Relaxed structures from a DFT study of CH3CH(CH)NCH adsorbed on Al/Co-terminated CoAl(110)

They can include metastable forms and reference structures, such as a clean host or a free molecule. Learned potentials proposed many of the starting structures, and made any amorphous part.

A slab (Al32C4Co32H6N), relaxed in rev-vdW-DF2 with the first 32 atoms held:
75
Lattice="9.8332 0 0 -3.2777 9.2708 0 0 0 22.5" pbc="T T F"
Al 0 0 6
Co 2.458 0 6
Al 4.917 0 6
Co 7.375 0 6
Co -0.819 2.318 6
Al 1.639 2.318 6
Co 4.097 2.318 6
Al 6.555 2.318 6
Al -1.639 4.635 6
Co 0.819 4.635 6
Al 3.278 4.635 6
Co 5.736 4.635 6
Co -2.458 6.953 6
Al 0 6.953 6
Co 2.458 6.953 6
Al 4.917 6.953 6
Co 0.819 1.159 8.007
Al 3.278 1.159 8.007
Co 5.736 1.159 8.007
Al 8.194 1.159 8.007
Al 0 3.477 8.007
Co 2.458 3.477 8.007
Al 4.917 3.477 8.007
Co 7.375 3.477 8.007
Co -0.819 5.794 8.007
Al 1.639 5.794 8.007
Co 4.097 5.794 8.007
Al 6.555 5.794 8.007
Al -1.639 8.112 8.007
Co 0.819 8.112 8.007
Al 3.278 8.112 8.007
Co 5.736 8.112 8.007
Al 4.914 0.005 10.037
Al 9.825 0.005 10.016
Co -0.817 2.321 9.992
Al 1.649 2.323 10.035
Co 4.088 2.309 10.012
Al 6.563 2.313 10.018
Co 0.793 4.629 9.978
Al 3.31 4.612 10.004
Co 5.741 4.647 10.014
Al 8.188 4.635 10.037
Co -2.449 6.941 10.032
Al 4.915 6.941 10.035
Al -0.012 6.962 9.985
Co 2.455 6.979 9.976
Co -0.805 9.266 10.034
Co 4.095 9.267 9.991
Al 1.716 5.741 11.812
Co 0.826 1.179 11.947
Co 5.719 8.1 11.946
Co 5.758 1.14 11.959
Co 7.401 3.463 11.961
Co -0.765 5.859 12.048
Al 8.206 1.151 12.135
Al 4.991 3.424 12.078
Al 0.017 3.456 12.094
Co 2.521 3.537 12.061
Co 4.062 5.717 12.064
Co 0.774 8.039 12.053
Al 3.302 8.102 12.081
Al -1.727 8.174 12.097
Al 3.283 1.166 12.156
Al 6.552 5.788 12.156
N 0.71 6.453 13.317
C 2.73 5.021 13.485
C -0.403 7.221 13.482
H 3.378 4.55 14.234
C 1.633 5.776 14.301
H -0.741 7.456 14.503
H 1.011 5.023 14.82
H 2.795 7.544 14.79
C 2.188 6.779 15.299
H 1.377 7.28 15.85
H 2.833 6.257 16.021

A slab (Al32C4Co32H6N), relaxed in rev-vdW-DF2 with the first 32 atoms held:
75
Lattice="9.8332 0 0 -3.2777 9.2708 0 0 0 22.5" pbc="T T F"
Al 0 0 6
Co 2.458 0 6
Al 4.917 0 6
Co 7.375 0 6
Co -0.819 2.318 6
Al 1.639 2.318 6
Co 4.097 2.318 6
Al 6.555 2.318 6
Al -1.639 4.635 6
Co 0.819 4.635 6
Al 3.278 4.635 6
Co 5.736 4.635 6
Co -2.458 6.953 6
Al 0 6.953 6
Co 2.458 6.953 6
Al 4.917 6.953 6
Co 0.819 1.159 8.007
Al 3.278 1.159 8.007
Co 5.736 1.159 8.007
Al 8.194 1.159 8.007
Al 0 3.477 8.007
Co 2.458 3.477 8.007
Al 4.917 3.477 8.007
Co 7.375 3.477 8.007
Co -0.819 5.794 8.007
Al 1.639 5.794 8.007
Co 4.097 5.794 8.007
Al 6.555 5.794 8.007
Al -1.639 8.112 8.007
Co 0.819 8.112 8.007
Al 3.278 8.112 8.007
Co 5.736 8.112 8.007
Al 4.893 0.011 10.024
Co 7.366 0.001 10.004
Co -0.81 2.318 9.991
Al 1.649 2.319 10.004
Co 4.116 2.311 10.008
Al 6.561 2.323 10.02
Al -1.628 4.63 10.035
Co 0.833 4.637 9.999
Al 3.282 4.63 10.021
Co 5.74 4.633 10.004
Al -0.01 6.945 9.99
Co 2.459 6.947 9.997
Al 4.909 6.951 10.018
Co 7.357 6.96 10.026
Al -3.275 9.261 10.034
Co -0.826 9.269 10.002
Co 0.876 1.187 11.938
Co 2.467 3.455 11.94
Co -0.76 5.818 11.949
Co 0.737 8.047 11.919
Co 5.756 1.228 12.043
Al 8.294 1.159 12.021
Co 7.375 3.452 11.975
Co 4.213 5.81 12.038
Co 5.715 8.002 12.032
Al 3.098 8.157 12.003
Al 3.313 1.141 12.138
Al 0.019 3.499 12.131
Al 4.898 3.509 12.12
Al 6.662 5.738 12.125
Al 1.704 5.776 12.153
Al -1.676 8.116 12.163
N 4.316 8.186 13.438
C 4.798 6.896 13.525
C 6.848 1.206 13.603
H 6.713 2.057 14.288
C 7.433 0.017 14.407
H 5.262 6.602 14.483
H 8.412 0.275 14.859
H 2.219 8.567 15.077
C 3.185 8.86 15.516
H 3.599 8.01 16.08
H 6.295 0.422 16.212

A slab (Al32C4Co32H6N), relaxed in rev-vdW-DF2 with the first 32 atoms held:
75
Lattice="9.8332 0 0 -3.2777 9.2708 0 0 0 22.5" pbc="T T F"
Al 0 0 6
Co 2.458 0 6
Al 4.917 0 6
Co 7.375 0 6
Co -0.819 2.318 6
Al 1.639 2.318 6
Co 4.097 2.318 6
Al 6.555 2.318 6
Al -1.639 4.635 6
Co 0.819 4.635 6
Al 3.278 4.635 6
Co 5.736 4.635 6
Co -2.458 6.953 6
Al 0 6.953 6
Co 2.458 6.953 6
Al 4.917 6.953 6
Co 0.819 1.159 8.007
Al 3.278 1.159 8.007
Co 5.736 1.159 8.007
Al 8.194 1.159 8.007
Al 0 3.477 8.007
Co 2.458 3.477 8.007
Al 4.917 3.477 8.007
Co 7.375 3.477 8.007
Co -0.819 5.794 8.007
Al 1.639 5.794 8.007
Co 4.097 5.794 8.007
Al 6.555 5.794 8.007
Al -1.639 8.112 8.007
Co 0.819 8.112 8.007
Al 3.278 8.112 8.007
Co 5.736 8.112 8.007
Co 2.44 0.006 10.024
Al 1.64 2.308 10.033
Co 4.089 2.317 10.002
Al 6.532 2.33 10.024
Co 9.004 2.317 10.004
Al -1.634 4.639 10.021
Co 0.829 4.635 9.992
Al 3.288 4.637 10.006
Co 5.754 4.628 10.007
Al 0.011 6.948 10.034
Al 4.921 6.948 10.02
Co -2.454 6.951 10.003
Co 2.472 6.955 9.998
Al 1.63 9.263 9.99
Co 4.099 9.265 9.998
Al 6.548 9.268 10.019
Co 5.655 1.095 11.918
Co 2.511 3.5 11.94
Co 4.107 5.777 11.941
Co 0.879 8.136 11.948
Co 0.803 1.047 12.03
Al 8.017 1.206 12.009
Al 0.09 3.476 12.014
Co 7.392 3.545 12.041
Co -0.819 5.772 11.975
Co 5.848 8.126 12.039
Al 4.95 3.459 12.14
Al 1.659 5.819 12.123
Al 6.537 5.827 12.12
Al -1.533 8.056 12.125
Al 3.244 1.159 12.156
Al 3.342 8.096 12.155
N 9.236 1.228 13.445
C 6.439 9.208 13.525
C 8.497 3.518 13.605
H -1.498 4.364 14.291
C -0.758 2.331 14.415
H -2.926 8.909 14.479
H 1.328 2.905 14.607
H 8.257 2.016 15.099
C 0.481 2.624 15.254
H 0.77 1.742 15.846
H 0.278 3.454 15.946

A slab (Al32C4Co32H6N), relaxed in rev-vdW-DF2 with the first 32 atoms held:
75
Lattice="9.8332 0 0 -3.2777 9.2708 0 0 0 22.5" pbc="T T F"
Al 0 0 6
Co 2.458 0 6
Al 4.917 0 6
Co 7.375 0 6
Co -0.819 2.318 6
Al 1.639 2.318 6
Co 4.097 2.318 6
Al 6.555 2.318 6
Al -1.639 4.635 6
Co 0.819 4.635 6
Al 3.278 4.635 6
Co 5.736 4.635 6
Co -2.458 6.953 6
Al 0 6.953 6
Co 2.458 6.953 6
Al 4.917 6.953 6
Co 0.819 1.159 8.007
Al 3.278 1.159 8.007
Co 5.736 1.159 8.007
Al 8.194 1.159 8.007
Al 0 3.477 8.007
Co 2.458 3.477 8.007
Al 4.917 3.477 8.007
Co 7.375 3.477 8.007
Co -0.819 5.794 8.007
Al 1.639 5.794 8.007
Co 4.097 5.794 8.007
Al 6.555 5.794 8.007
Al -1.639 8.112 8.007
Co 0.819 8.112 8.007
Al 3.278 8.112 8.007
Co 5.736 8.112 8.007
Co 2.453 0.029 10.028
Co -0.808 2.312 9.992
Al 1.639 2.321 10.002
Co 4.076 2.305 10.031
Al 6.57 2.309 9.989
Co 0.829 4.64 10.014
Al 3.276 4.63 10.017
Co 5.727 4.652 9.98
Al 8.185 4.651 10.002
Co 2.462 6.937 10.008
Al 4.906 6.944 10.046
Al -0.016 6.971 10.007
Co 7.358 6.965 10.011
Al 1.647 9.262 10.011
Co 4.108 9.255 10.003
Al 6.55 9.264 10.017
Co 5.791 1.142 11.913
Co 7.382 3.482 11.911
Co -0.874 5.843 11.934
Co 0.817 8.117 11.928
Co 0.83 1.261 12.003
Al 5.017 3.434 11.993
Co 5.726 8.116 11.961
Al 8.213 1.181 12.136
Co 2.356 3.525 12.051
Al -0.094 3.559 12.078
Co 4.03 5.639 12.075
Al 1.542 5.837 12.12
Al 6.517 5.786 12.149
Al 3.267 8.072 12.135
Al -1.634 8.177 12.149
Al 3.412 1.13 12.287
C 1.391 2.301 13.487
C 3.02 4.835 13.533
N 2.772 2.42 13.633
H 2.361 5.498 14.149
H 0.801 2.748 14.312
H 4.439 3.405 14.409
C 3.344 3.588 14.405
C 2.859 3.657 15.841
H 1.778 3.856 15.894
H 3.074 2.718 16.372
H 3.376 4.479 16.357

A slab (Al32C4Co32H6N), relaxed in rev-vdW-DF2 with the first 32 atoms held:
75
Lattice="9.8332 0 0 -3.2777 9.2708 0 0 0 22.5" pbc="T T F"
Al 0 0 6
Co 2.458 0 6
Al 4.917 0 6
Co 7.375 0 6
Co -0.819 2.318 6
Al 1.639 2.318 6
Co 4.097 2.318 6
Al 6.555 2.318 6
Al -1.639 4.635 6
Co 0.819 4.635 6
Al 3.278 4.635 6
Co 5.736 4.635 6
Co -2.458 6.953 6
Al 0 6.953 6
Co 2.458 6.953 6
Al 4.917 6.953 6
Co 0.819 1.159 8.007
Al 3.278 1.159 8.007
Co 5.736 1.159 8.007
Al 8.194 1.159 8.007
Al 0 3.477 8.007
Co 2.458 3.477 8.007
Al 4.917 3.477 8.007
Co 7.375 3.477 8.007
Co -0.819 5.794 8.007
Al 1.639 5.794 8.007
Co 4.097 5.794 8.007
Al 6.555 5.794 8.007
Al -1.639 8.112 8.007
Co 0.819 8.112 8.007
Al 3.278 8.112 8.007
Co 5.736 8.112 8.007
Al 0.013 0.004 10.016
Co 7.375 0.007 10.014
Al 1.624 2.317 9.993
Co 4.082 2.293 9.971
Al 6.54 2.309 10.01
Co 8.98 2.335 10.029
Co 0.809 4.638 10.002
Al 3.264 4.645 10.026
Co 5.746 4.635 10
Al 8.192 4.635 10.037
Co 2.487 6.946 10.03
Co -2.447 6.959 9.985
Al 0.012 6.958 10.011
Al 4.922 6.956 10.016
Co -0.808 9.269 10
Al 1.645 9.264 10.032
Co 0.855 1.194 11.935
Co 2.386 3.431 11.926
Al 4.781 3.433 11.941
Co -0.791 5.827 11.941
Co 5.741 8.122 11.932
Al 6.614 5.847 12.041
Co 0.825 8.102 11.954
Al 8.282 1.139 12.104
Co 5.776 1.223 12.052
Co 7.268 3.417 12.053
Al -0.039 3.491 12.145
Al 1.653 5.784 12.127
Co 4.147 5.812 12.053
Al -1.635 8.142 12.149
Al 3.276 8.146 12.143
Al 3.302 1.141 12.16
C 6.868 1.955 13.516
N 6.054 4.132 13.477
C 4.982 4.987 13.519
H 7.536 1.289 14.121
C 6.432 3.092 14.465
H 4.52 5.093 14.514
H 4.419 2.418 14.944
H 7.319 3.464 15.011
C 5.342 2.72 15.463
H 5.691 1.865 16.059
H 5.119 3.547 16.153
